Relaxed structures from a DFT study of Si on N's site at the I1 stacking fault on (0001) in GaN (P63mc)

They can include metastable forms and reference structures, such as a clean host or a free molecule. Learned potentials proposed many of the starting structures, and made any amorphous part.

A guest at one site (Ga108N107Si, charge -1), relaxed in r2SCAN:
216
Lattice="9.551 -5.5143 0 0 11.0286 0 -1.5918 0.9191 23.3344" pbc="T T T"
N 4.775 -2.757 1.942
N 7.958 -2.759 1.944
N 3.185 -0.001 1.942
N 6.366 0 1.939
N 1.592 2.756 1.943
N 4.776 2.756 1.942
N 7.959 2.756 1.942
N 0 5.515 1.944
N 3.184 5.515 1.943
N 6.368 5.514 1.94
N 1.592 8.27 1.94
N -0.001 11.028 1.942
Ga 4.777 -0.92 2.582
Ga 7.957 -0.918 2.577
Ga -0.001 1.837 2.582
Ga 3.185 1.837 2.582
Ga 6.369 1.836 2.582
Ga 1.592 4.596 2.582
Ga 4.777 4.595 2.577
Ga 7.957 4.594 2.581
Ga 0 7.355 2.582
Ga 3.183 7.354 2.581
Ga 6.365 7.351 2.582
Ga 1.592 10.107 2.577
N 4.78 -0.922 4.526
N 7.954 -0.917 4.519
N -0.003 1.836 4.528
N 3.187 1.836 4.528
N 6.372 1.835 4.526
N 1.592 4.598 4.528
N 4.78 4.597 4.52
N 7.954 4.592 4.526
N 6.362 7.349 4.526
N 0 7.358 4.526
N 3.184 7.357 4.526
N 1.592 10.104 4.52
Ga 4.775 -2.758 5.179
Ga 7.95 -2.753 5.16
Ga 3.184 -0.011 5.16
Ga 6.366 0 5.178
Ga 1.592 2.757 5.165
Ga 4.784 2.761 5.16
Ga 7.959 2.757 5.179
Ga -0.009 5.519 5.16
Ga 3.192 5.519 5.16
Ga 6.368 5.514 5.178
Ga 1.592 8.27 5.178
Ga 0 11.018 5.16
N 4.775 -2.758 7.123
N 7.94 -2.747 7.097
N 3.184 -0.022 7.097
N 6.365 0.001 7.123
N 1.592 2.757 7.11
N 4.794 2.767 7.097
N 7.959 2.757 7.123
N -0.019 5.525 7.097
N 3.202 5.525 7.097
N 6.37 5.515 7.123
N 1.592 8.268 7.123
N 0 11.007 7.097
Ga -0.03 1.82 7.707
Ga 3.214 1.82 7.707
Ga 1.592 4.63 7.707
Ga 6.366 -3.676 7.774
Ga 4.776 -0.921 7.774
Ga 7.958 -0.919 7.772
Ga 6.369 1.838 7.774
Ga 4.776 4.595 7.772
Ga 7.959 4.593 7.774
Ga -0.001 7.353 7.774
Ga 3.185 7.353 7.774
Ga 1.592 10.108 7.772
N -0.06 1.803 9.621
N 3.243 1.803 9.621
N 1.592 4.664 9.621
N 1.592 -0.918 9.722
N 4.78 -0.923 9.719
N 7.961 -0.921 9.722
N 6.372 1.836 9.719
N 4.774 4.594 9.722
N 7.955 4.591 9.719
N 6.362 7.35 9.719
N -0.001 7.357 9.719
N 3.184 7.357 9.719
Ga 1.592 2.757 10.102
Ga 4.775 -2.758 10.364
Ga 7.964 -2.761 10.371
Ga 0 0.005 10.371
Ga 3.183 0.005 10.371
Ga 6.366 0 10.371
Ga 4.771 2.754 10.371
Ga 7.959 2.757 10.364
Ga 0.005 5.511 10.371
Ga 3.179 5.511 10.371
Ga 6.368 5.514 10.371
Ga 1.592 8.27 10.371
N 4.775 -2.758 12.313
N 7.85 -2.752 12.325
N 3.233 -0.098 12.326
N 6.348 0.01 12.328
Si 1.592 2.756 12.297
N 4.885 2.762 12.326
N 7.959 2.756 12.313
N 6.386 5.525 12.328
N -0.06 5.605 12.325
N 3.243 5.606 12.325
N 1.592 8.249 12.328
N -0.05 10.93 12.326
Ga 7.982 -4.583 12.972
Ga 6.312 -1.818 12.971
Ga 1.591 0.696 13.039
Ga 4.753 0.932 12.972
Ga 7.914 0.956 12.971
Ga 6.423 3.696 12.971
Ga -0.193 3.787 13.039
Ga 3.376 3.787 13.039
Ga 1.592 6.406 12.972
Ga 4.821 6.471 12.971
Ga -0.01 9.132 12.971
Ga 3.193 9.132 12.971
N 7.964 -4.593 14.937
N 6.352 -1.832 14.935
N 4.77 0.921 14.937
N 7.946 0.929 14.935
N 6.383 3.682 14.935
N 1.592 6.427 14.937
N 4.788 6.443 14.935
N -0.003 9.173 14.935
N 3.186 9.173 14.935
N 1.592 0.849 15.01
N -0.06 3.71 15.01
N 3.243 3.71 15.01
Ga 1.592 2.757 15.484
Ga 4.775 -2.758 15.577
Ga 7.935 -2.76 15.591
Ga 3.198 -0.021 15.591
Ga 6.362 0.002 15.567
Ga 4.8 2.754 15.591
Ga 7.959 2.756 15.577
Ga -0.01 5.536 15.591
Ga 3.194 5.536 15.591
Ga 6.372 5.516 15.567
Ga 1.592 8.265 15.567
Ga -0.014 11.008 15.591
N 4.775 -2.758 17.532
N 7.947 -2.764 17.545
N 3.196 -0.008 17.545
N 6.369 -0.002 17.527
N 4.788 2.75 17.545
N 1.592 2.757 17.488
N 7.959 2.756 17.532
N -0.001 5.528 17.545
N 3.184 5.528 17.545
N 6.365 5.513 17.527
N 1.592 8.273 17.527
N -0.012 11.021 17.545
Ga 1.592 0.925 18.134
Ga 0.005 3.672 18.134
Ga 3.178 3.672 18.134
Ga 6.364 -1.836 18.165
Ga 4.781 0.915 18.168
Ga 7.956 0.92 18.165
Ga 6.37 3.678 18.165
Ga 1.592 6.439 18.168
Ga 4.779 6.434 18.165
Ga 7.953 6.43 18.168
Ga 0 9.186 18.165
Ga 3.183 9.186 18.165
N 6.365 -1.837 20.118
N 1.592 0.92 20.099
N 4.777 0.918 20.12
N 7.956 0.919 20.118
N 0.001 3.675 20.1
N 3.182 3.675 20.099
N 6.369 3.678 20.117
N 1.592 6.435 20.12
N 4.778 6.434 20.118
N 7.958 6.432 20.12
N 0.001 9.187 20.118
N 3.183 9.187 20.117
Ga 4.775 -2.757 20.748
Ga 7.962 -2.755 20.74
Ga 0.003 0.001 20.739
Ga 3.18 0.001 20.738
Ga 1.592 2.757 20.733
Ga 4.773 2.759 20.738
Ga 7.959 2.757 20.748
Ga -0.001 5.51 20.74
Ga 3.184 5.51 20.739
Ga 6.368 5.514 20.75
Ga 1.592 8.27 20.75
Ga 6.367 0 20.751
N 4.775 -2.757 22.697
N 7.96 -2.757 22.693
N 0.001 0 22.692
N 3.182 0 22.691
N 6.368 -0.001 22.7
N 1.592 2.757 22.689
N 4.775 2.758 22.691
N 7.959 2.756 22.697
N 0 5.513 22.693
N 3.184 5.513 22.692
N 6.367 5.514 22.698
N 1.592 8.271 22.698
Ga 3.184 -1.837 23.329
Ga 6.368 -1.84 23.331
Ga -1.591 0.919 23.328
Ga 1.592 0.92 23.327
Ga 4.773 0.92 23.326
Ga 0.001 3.675 23.328
Ga 3.183 3.675 23.327
Ga 6.366 3.675 23.329
Ga -1.591 6.433 23.331
Ga 1.592 6.432 23.328
Ga 4.775 6.433 23.328
Ga 0 9.191 23.328

A guest at one site (Ga108N107Si, charge -1), relaxed in r2SCAN:
216
Lattice="9.551 -5.5143 0 0 11.0286 0 -1.5918 0.9191 23.3344" pbc="T T T"
N 7.953 -2.754 1.933
N 3.183 -0.005 1.933
N 6.371 -0.003 1.925
N 1.587 2.759 1.933
N 4.779 2.759 1.933
N 7.964 2.76 1.933
N -0.006 5.517 1.933
N 3.183 5.519 1.926
N 6.372 5.517 1.933
N 1.592 8.265 1.933
N 4.775 8.265 1.933
N -0.005 11.026 1.926
Ga 6.367 -3.676 2.585
Ga 4.784 -0.925 2.567
Ga 7.958 -0.919 2.585
Ga -0.01 1.833 2.567
Ga 3.183 1.838 2.567
Ga 6.376 1.833 2.567
Ga 1.591 4.605 2.567
Ga 4.776 4.605 2.566
Ga 7.959 4.595 2.585
Ga -0.001 7.352 2.585
Ga 3.183 7.352 2.585
Ga 1.583 10.104 2.566
N 6.367 -3.676 4.529
N 4.793 -0.931 4.503
N 7.958 -0.919 4.531
N -0.02 1.829 4.503
N 3.183 1.838 4.509
N 6.386 1.829 4.503
N 1.59 4.616 4.503
N 4.777 4.616 4.503
N 7.96 4.596 4.531
N 0 7.352 4.529
N 3.183 7.351 4.531
N 1.574 10.098 4.503
Ga 3.183 -0.031 5.11
Ga 1.565 2.772 5.11
Ga 4.802 2.772 5.11
Ga 7.956 -2.756 5.18
Ga 0.003 0.002 5.181
Ga 6.363 0.002 5.181
Ga 7.961 2.758 5.18
Ga -0.002 5.516 5.18
Ga 3.183 5.51 5.181
Ga 6.369 5.516 5.18
Ga 1.591 8.269 5.18
Ga 4.776 8.269 5.18
N 3.183 -0.062 7.02
N 1.537 2.788 7.02
N 4.829 2.788 7.02
N 7.95 -2.75 7.124
N 0.015 0.008 7.133
N 6.352 0.008 7.133
N 7.967 2.764 7.124
N -0.011 5.518 7.124
N 3.183 5.497 7.133
N 6.377 5.518 7.124
N 1.593 8.26 7.124
N 4.773 8.26 7.124
Ga 3.183 1.838 7.532
Ga 6.367 -3.676 7.773
Ga 1.611 -0.922 7.777
Ga 4.755 -0.922 7.777
Ga 7.946 -0.912 7.774
Ga 0.007 1.857 7.777
Ga 6.36 1.857 7.777
Ga 1.579 4.579 7.777
Ga 4.788 4.58 7.777
Ga 7.971 4.602 7.774
Ga 3.183 7.338 7.774
Ga 0 7.352 7.773
N 6.367 -3.676 9.722
N 4.812 -1.022 9.731
N 7.931 -0.903 9.728
Si 3.184 1.838 9.737
N -0.108 1.858 9.731
N 6.475 1.858 9.731
N 7.987 4.611 9.728
N 1.521 4.678 9.73
N 4.846 4.678 9.731
N 3.183 7.32 9.728
N 0 7.352 9.722
N 1.555 10.006 9.731
Ga 7.902 -2.727 10.373
Ga 0.033 0.019 10.357
Ga 6.333 0.019 10.357
Ga 8.016 2.787 10.373
Ga -0.055 5.549 10.373
Ga 3.183 5.475 10.357
Ga 6.421 5.549 10.373
Ga 1.589 8.207 10.373
Ga 4.778 8.207 10.373
Ga 3.183 -0.224 10.47
Ga 1.398 2.868 10.469
Ga 4.969 2.869 10.469
N 7.938 -2.741 12.339
N 0.011 0.007 12.325
N 6.355 0.007 12.325
N 7.979 2.774 12.339
N -0.025 5.523 12.339
N 3.183 5.501 12.325
N 6.392 5.523 12.339
N 1.596 8.245 12.339
N 4.771 8.245 12.339
N 3.183 -0.073 12.439
N 1.528 2.793 12.439
N 4.838 2.793 12.439
Ga 7.975 -4.579 12.969
Ga 6.345 -1.833 12.969
Ga 1.599 0.923 12.97
Ga 4.768 0.923 12.97
Ga 7.943 0.935 12.969
Ga -0.049 3.704 13.024
Ga 3.183 3.667 12.97
Ga 6.415 3.704 13.024
Ga 1.585 6.411 12.969
Ga 4.781 6.411 12.969
Ga 3.183 9.135 13.024
Ga 0.022 9.196 12.969
N 7.965 -4.588 14.93
N 6.358 -1.837 14.93
N 1.591 0.919 14.938
N 4.775 0.919 14.937
N 7.953 0.926 14.93
N 3.183 3.676 14.938
N 1.588 6.424 14.93
N 4.778 6.424 14.93
N 0.009 9.192 14.93
N -0.022 3.688 14.969
N 6.389 3.689 14.969
N 3.183 9.165 14.969
Ga 7.946 -2.755 15.574
Ga 0.004 0.002 15.563
Ga 3.183 -0.005 15.555
Ga 6.362 0.002 15.563
Ga 1.587 2.76 15.556
Ga 4.779 2.76 15.555
Ga 7.971 2.759 15.573
Ga -0.009 5.524 15.574
Ga 3.183 5.509 15.563
Ga 6.375 5.524 15.574
Ga 1.587 8.259 15.574
Ga 4.779 8.259 15.573
N 7.954 -2.758 17.525
N 3.183 -0.002 17.515
N 6.368 -0.001 17.519
N 1.59 2.758 17.516
N 4.776 2.758 17.515
N 7.963 2.756 17.525
N -0.002 5.518 17.525
N 3.183 5.515 17.519
N 6.368 5.519 17.525
N 1.588 8.267 17.525
N 4.778 8.268 17.525
N -0.002 11.028 17.519
Ga 3.183 -1.839 18.146
Ga 1.592 0.92 18.145
Ga 4.774 0.92 18.145
Ga -0.001 3.676 18.147
Ga 3.183 3.675 18.145
Ga 6.367 3.676 18.146
Ga 7.96 -4.595 18.156
Ga 6.366 -1.837 18.155
Ga 7.957 0.919 18.155
Ga 1.592 6.431 18.156
Ga 4.774 6.432 18.155
Ga 0 9.192 18.155
N 7.96 -4.595 20.105
N 3.183 -1.839 20.099
N 6.366 -1.838 20.104
N 1.591 0.919 20.099
N 4.775 0.919 20.098
N 7.958 0.919 20.104
N -0.001 3.676 20.101
N 3.183 3.676 20.099
N 6.367 3.676 20.099
N 1.592 6.432 20.105
N 4.774 6.432 20.104
N 0 9.191 20.104
Ga 7.959 -2.756 20.737
Ga 0.001 0 20.738
Ga 3.183 -0.001 20.733
Ga 6.366 0 20.735
Ga 1.591 2.757 20.734
Ga 4.775 2.757 20.733
Ga 7.958 2.758 20.736
Ga -0.002 5.514 20.737
Ga 3.184 5.512 20.738
Ga 6.367 5.513 20.735
Ga 1.592 8.272 20.735
Ga 4.774 8.271 20.736
N 4.775 -2.757 22.683
N 7.957 -2.757 22.685
N 3.183 -0.002 22.682
N 6.367 0 22.681
N 1.591 2.757 22.684
N 4.777 2.757 22.682
N 7.959 2.757 22.683
N -0.002 5.515 22.685
N 3.184 5.514 22.685
N 6.366 5.513 22.681
N 1.592 8.272 22.681
N 0 11.027 22.685
Ga 6.364 -1.837 23.323
Ga 1.592 0.917 23.322
Ga 4.776 0.918 23.318
Ga 7.956 0.92 23.323
Ga -0.002 3.677 23.322
Ga 3.185 3.676 23.322
Ga 6.369 3.677 23.323
Ga 1.591 6.435 23.319
Ga 4.778 6.434 23.323
Ga 7.957 6.432 23.319
Ga 0 9.187 23.323
Ga 3.183 9.188 23.323

A guest at one site (Ga108N107Si, charge -1), relaxed in r2SCAN:
216
Lattice="9.551 -5.5143 0 0 11.0286 0 -1.5918 0.9191 23.3344" pbc="T T T"
Ga 7.96 -2.758 0.008
Ga 1.595 2.756 -0.002
Ga 7.959 2.757 0.008
Ga 0.001 5.514 0.006
Ga 3.184 5.515 0.008
Ga 6.368 5.514 0.006
Ga 0.003 11.026 -0.002
N 4.777 -2.756 1.949
N 3.185 -0.001 1.947
N 6.367 -0.001 1.949
N 4.775 2.757 1.949
N 1.592 8.272 1.949
N 7.96 -2.757 1.957
N 0.001 -0.001 1.951
N 1.593 2.757 1.951
N 7.96 2.757 1.957
N 0.001 5.514 1.955
N 3.184 5.514 1.957
N 6.368 5.514 1.955
Ga 6.367 -3.676 2.587
Ga 1.593 -0.919 2.585
Ga 4.776 -0.919 2.585
Ga 7.959 -0.919 2.587
Ga 0.001 1.837 2.586
Ga 3.185 1.837 2.585
Ga 6.366 1.837 2.584
Ga 1.592 4.595 2.589
Ga 4.776 4.594 2.587
Ga 7.96 4.595 2.589
Ga 0.002 7.353 2.587
Ga 3.184 7.354 2.584
N 6.367 -3.677 4.533
N 1.593 -0.921 4.533
N 4.778 -0.921 4.534
N 7.96 -0.919 4.533
N 0 1.838 4.534
N 3.186 1.838 4.533
N 6.367 1.837 4.531
N 1.592 4.598 4.537
N 4.776 4.594 4.533
N 7.957 4.594 4.537
N 0.001 7.353 4.533
N 3.185 7.353 4.531
Ga 7.957 -2.756 5.173
Ga 3.186 -0.001 5.17
Ga 6.37 0.001 5.173
Ga 1.593 2.758 5.17
Ga 4.779 2.758 5.173
Ga 7.959 2.753 5.173
Ga -0.002 5.516 5.174
Ga 3.187 5.517 5.173
Ga 6.364 5.515 5.174
Ga 1.593 8.268 5.173
Ga 4.776 8.268 5.173
Ga -0.001 11.027 5.17
N 7.954 -2.754 7.117
N 3.189 -0.003 7.113
N 6.375 0.002 7.117
N 7.957 2.749 7.117
N 1.592 2.762 7.114
N 4.782 2.76 7.117
N -0.005 5.519 7.117
N 3.19 5.52 7.117
N 6.36 5.516 7.117
N 1.592 8.265 7.117
N 4.778 8.264 7.117
N -0.004 11.025 7.114
Ga 4.789 -0.927 7.747
Ga -0.004 1.84 7.747
Ga 3.189 1.84 7.747
Ga 1.592 4.61 7.746
Ga 7.947 4.587 7.746
Ga 1.592 10.104 7.747
Ga 7.962 -0.92 7.772
Ga 6.366 1.836 7.772
Ga 4.773 4.595 7.772
Ga 6.369 7.35 7.772
Ga -0.001 7.355 7.772
Ga 3.185 7.355 7.772
N 4.806 -0.937 9.679
N 7.969 -0.922 9.719
N -0.002 1.839 9.684
N 3.187 1.839 9.684
N 6.361 1.831 9.719
N 1.592 4.629 9.679
N 4.767 4.592 9.719
N 7.93 4.578 9.679
N 6.375 7.346 9.719
N -0.001 7.362 9.719
N 3.186 7.361 9.719
N 1.592 10.106 9.684
Ga 3.212 -0.016 10.287
Ga 1.592 2.789 10.287
Ga -0.027 11.012 10.287
Ga 4.786 -2.758 10.364
Ga 7.97 -2.763 10.369
Ga 6.373 -0.009 10.364
Ga 4.766 2.751 10.369
Ga 7.95 2.757 10.364
Ga 0.005 5.522 10.364
Ga 3.18 5.522 10.364
Ga 6.363 5.506 10.364
Ga 1.592 8.283 10.369
N 3.238 -0.032 12.198
N 1.592 2.819 12.198
N -0.053 10.997 12.198
N 4.79 -2.759 12.311
N 7.975 -2.767 12.322
N 6.376 -0.011 12.311
N 4.76 2.748 12.322
N 7.946 2.755 12.311
N 0.006 5.526 12.31
N 3.179 5.526 12.311
N 6.36 5.503 12.31
N 1.592 8.289 12.322
Ga 1.592 0.919 12.704
Ga 3.197 -1.823 12.964
Ga 6.383 -1.847 12.969
Ga 4.769 0.9 12.964
Ga 7.96 0.919 12.958
Ga 0.02 3.679 12.964
Ga 3.164 3.679 12.964
Ga 6.353 3.667 12.969
Ga 4.776 6.433 12.958
Ga 7.967 6.414 12.964
Ga 1.592 6.45 12.969
Ga -0.012 9.206 12.964
N 6.395 -1.854 14.924
Si 1.592 0.918 14.903
N 4.883 0.901 14.918
N 7.96 0.918 14.906
N 6.341 3.66 14.924
N -0.038 3.777 14.917
N 3.223 3.777 14.917
N 4.776 6.433 14.906
N 7.852 6.416 14.917
N 1.592 6.464 14.924
N -0.068 9.106 14.918
N 3.253 9.106 14.918
Ga 7.993 -2.777 15.555
Ga 3.375 -0.111 15.647
Ga 6.425 -0.025 15.563
Ga 4.742 2.737 15.555
Ga 7.91 2.719 15.563
Ga 1.593 2.978 15.647
Ga 6.311 5.489 15.563
Ga -0.007 5.576 15.563
Ga 3.191 5.576 15.563
Ga 4.826 8.234 15.563
Ga 1.592 8.31 15.555
Ga -0.191 10.918 15.647
N 7.968 -2.762 17.524
N 6.384 -0.007 17.527
N 7.946 2.746 17.527
N 4.768 2.752 17.524
N -0.002 5.531 17.527
N 3.186 5.531 17.527
N 6.352 5.507 17.527
N 1.592 8.28 17.524
N 4.79 8.261 17.527
N 3.244 -0.035 17.612
N 1.592 2.826 17.612
N -0.059 10.994 17.612
Ga 1.592 0.919 18.086
Ga 6.375 -1.842 18.157
Ga 4.803 0.922 18.186
Ga 7.96 0.919 18.169
Ga -0.015 3.697 18.186
Ga 3.2 3.697 18.186
Ga 6.361 3.672 18.157
Ga 1.592 6.441 18.157
Ga 4.776 6.433 18.169
Ga 7.933 6.436 18.186
Ga -0.01 9.166 18.186
Ga 3.195 9.166 18.186
N 7.946 -4.588 20.139
N 6.366 -1.838 20.118
N 1.592 0.919 20.086
N 4.789 0.926 20.138
N 7.96 0.919 20.124
N -0.012 3.684 20.138
N 3.197 3.684 20.138
N 6.369 3.677 20.117
N 1.592 6.431 20.118
N 4.776 6.433 20.124
N 0 9.175 20.139
N 3.185 9.175 20.138
Ga 0.005 0.002 20.728
Ga 3.18 0.002 20.728
Ga 1.592 2.752 20.728
Ga 4.78 -2.759 20.757
Ga 7.954 -2.754 20.762
Ga 6.372 -0.003 20.757
Ga 4.782 2.76 20.762
Ga 7.955 2.755 20.757
Ga 0.001 5.518 20.757
Ga 3.184 5.519 20.757
Ga 6.364 5.511 20.757
Ga 1.592 8.264 20.762
N 4.779 -2.758 22.709
N 7.958 -2.757 22.713
N 0.001 0 22.693
N 3.183 0 22.692
N 6.37 -0.003 22.709
N 1.592 2.756 22.693
N 4.778 2.758 22.712
N 7.956 2.756 22.709
N 0.001 5.517 22.71
N 3.183 5.517 22.709
N 6.366 5.512 22.71
N 1.592 8.269 22.712
Ga 3.185 -1.835 23.331
Ga 1.592 0.919 23.326
Ga 4.774 0.916 23.331
Ga 3.181 3.675 23.331
Ga 0 9.193 23.331

A guest at one site (Ga108N107Si, charge -1), relaxed in r2SCAN:
216
Lattice="9.551 -5.5143 0 0 11.0286 0 -1.5918 0.9191 23.3344" pbc="T T T"
N 4.775 -2.757 1.938
N 7.939 -2.747 1.91
N 3.185 -0.022 1.91
N 6.368 0 1.939
N 1.592 2.757 1.916
N 4.796 2.767 1.91
N 7.959 2.757 1.938
N -0.019 5.527 1.91
N 3.202 5.527 1.91
N 6.367 5.514 1.939
N 1.592 8.272 1.939
N -0.001 11.006 1.91
Ga -0.029 1.822 2.515
Ga 3.212 1.821 2.515
Ga 1.592 4.628 2.515
Ga 1.592 -0.916 2.588
Ga 4.778 -0.921 2.589
Ga 7.962 -0.921 2.588
Ga 6.37 1.837 2.589
Ga 4.773 4.594 2.588
Ga 7.957 4.594 2.589
Ga 0 7.355 2.588
Ga 3.184 7.355 2.589
Ga 6.365 7.351 2.588
N -0.056 1.805 4.424
N 3.24 1.805 4.424
N 1.592 4.66 4.424
N 1.592 -0.903 4.54
N 4.786 -0.922 4.533
N 7.973 -0.927 4.54
N 6.375 1.83 4.533
N 4.762 4.587 4.54
N 7.949 4.592 4.533
N 6.359 7.345 4.533
N 0.003 7.363 4.533
N 3.181 7.363 4.533
Ga 1.592 2.757 4.921
Ga 4.776 -2.757 5.179
Ga 7.967 -2.774 5.185
Ga -0.011 0.015 5.185
Ga 3.195 0.015 5.185
Ga 6.38 -0.007 5.187
Ga 4.768 2.74 5.185
Ga 7.959 2.757 5.179
Ga 0.019 5.516 5.185
Ga 3.165 5.516 5.185
Ga 6.355 5.507 5.187
Ga 1.592 8.285 5.187
N 4.776 -2.757 7.127
N 7.852 -2.773 7.138
N 3.251 -0.085 7.138
N 6.394 -0.015 7.142
N 4.883 2.741 7.138
Si 1.592 2.757 7.121
N 7.959 2.757 7.127
N 6.341 5.499 7.142
N -0.04 5.615 7.138
N 3.224 5.616 7.138
N 1.592 8.302 7.142
N -0.068 10.944 7.138
Ga 4.825 -0.956 7.783
Ga 1.592 -0.881 7.776
Ga 7.992 -0.938 7.775
Ga 6.425 1.814 7.783
Ga 4.743 4.576 7.776
Ga 7.91 4.558 7.783
Ga 6.31 7.328 7.783
Ga -0.007 7.414 7.783
Ga 3.191 7.414 7.783
Ga -0.191 1.728 7.867
Ga 3.374 1.728 7.867
Ga 1.592 4.815 7.867
N 1.592 -0.909 9.745
N 4.79 -0.93 9.747
N 7.968 -0.924 9.745
N 6.384 1.831 9.747
N 4.767 4.59 9.745
N 7.945 4.585 9.747
N 6.351 7.345 9.747
N -0.002 7.37 9.747
N 3.186 7.37 9.747
N -0.06 1.803 9.831
N 3.244 1.803 9.83
N 1.592 4.665 9.83
Ga 1.592 2.757 10.304
Ga 4.776 -2.757 10.388
Ga 7.933 -2.756 10.404
Ga 3.196 -0.023 10.404
Ga 6.375 -0.004 10.375
Ga 4.802 2.759 10.404
Ga 7.959 2.757 10.388
Ga -0.014 5.536 10.404
Ga 3.198 5.536 10.404
Ga 6.36 5.51 10.375
Ga 1.592 8.28 10.375
Ga -0.012 11.005 10.404
N 4.776 -2.757 12.347
N 6.365 0.001 12.338
N 1.592 2.757 12.309
N 7.959 2.757 12.347
N 6.37 5.516 12.338
N 1.592 8.268 12.338
N 7.946 -2.75 12.359
N 3.185 -0.015 12.359
N 4.789 2.764 12.359
N -0.012 5.522 12.359
N 3.196 5.523 12.359
N -0.001 11.014 12.359
Ga 7.961 -4.594 12.973
Ga 6.361 -1.831 12.984
Ga 1.592 0.926 12.961
Ga 4.774 0.92 12.973
Ga 7.95 0.921 12.984
Ga 0.006 3.673 12.961
Ga 3.178 3.673 12.961
Ga 6.374 3.683 12.983
Ga 1.592 6.431 12.973
Ga 4.785 6.435 12.984
Ga 0.003 9.182 12.984
Ga 3.181 9.181 12.983
N 7.96 -4.595 14.928
N 6.364 -1.835 14.935
N 1.592 0.921 14.921
N 4.775 0.919 14.928
N 7.955 0.92 14.935
N 0.001 3.675 14.921
N 3.182 3.675 14.921
N 6.371 3.679 14.935
N 1.592 6.433 14.928
N 4.78 6.434 14.935
N 0.001 9.186 14.935
N 3.183 9.186 14.935
Ga 4.776 -2.757 15.565
Ga 7.961 -2.756 15.555
Ga 0.002 0.001 15.555
Ga 3.182 0 15.554
Ga 6.364 0.002 15.565
Ga 1.592 2.757 15.555
Ga 4.774 2.759 15.554
Ga 7.959 2.757 15.565
Ga -0.001 5.512 15.555
Ga 3.184 5.512 15.555
Ga 6.371 5.516 15.564
Ga 1.592 8.268 15.564
N 4.776 -2.757 17.513
N 7.96 -2.757 17.508
N 0.001 0 17.507
N 3.183 0 17.506
N 6.367 0 17.514
N 1.592 2.757 17.508
N 4.775 2.758 17.506
N 7.959 2.757 17.513
N 0 5.514 17.508
N 3.184 5.514 17.507
N 6.369 5.515 17.513
N 1.592 8.27 17.513
Ga 7.96 -4.595 18.144
Ga 3.183 -1.837 18.144
Ga 6.368 -1.839 18.146
Ga 1.592 0.919 18.143
Ga 4.773 0.92 18.142
Ga 7.96 0.919 18.146
Ga 0 3.676 18.144
Ga 3.184 3.676 18.143
Ga 6.366 3.676 18.144
Ga 1.592 6.432 18.144
Ga 4.775 6.433 18.143
Ga 0 9.191 18.143
N 3.184 -1.838 20.091
N 6.366 -1.839 20.093
N 1.593 0.918 20.091
N 4.774 0.92 20.088
N 7.959 0.92 20.093
N 0 3.676 20.093
N 3.185 3.675 20.091
N 6.367 3.676 20.091
N 1.592 6.434 20.092
N 4.776 6.433 20.089
N 7.958 6.432 20.092
N 0 9.19 20.089
Ga 7.958 -2.758 20.731
Ga 3.186 -0.001 20.731
Ga 6.365 0.001 20.726
Ga 1.593 2.756 20.729
Ga 4.778 2.755 20.731
Ga 7.959 2.76 20.731
Ga 0 5.515 20.73
Ga 3.186 5.515 20.726
Ga 6.365 5.513 20.731
Ga 1.592 8.274 20.731
Ga 4.773 8.27 20.731
Ga 0 11.026 20.726
N 7.955 -2.76 22.676
N 3.189 -0.003 22.675
N 6.363 0.003 22.667
N 1.596 2.755 22.675
N 4.781 2.754 22.675
N 7.959 2.764 22.675
N 0 5.519 22.675
N 3.188 5.517 22.668
N 6.362 5.511 22.675
N 1.592 8.278 22.675
N 4.77 8.268 22.675
N 0 11.023 22.668
Ga 3.184 -1.838 23.328
Ga 6.358 -1.833 23.308
Ga 1.593 0.908 23.308
Ga 4.776 0.919 23.328
Ga 7.95 0.925 23.308
Ga 0 3.676 23.309
Ga 3.193 3.681 23.308
Ga 6.367 3.676 23.328
Ga 1.601 6.439 23.308
Ga 4.775 6.433 23.327
Ga 7.959 6.422 23.308
Ga 0 9.191 23.327
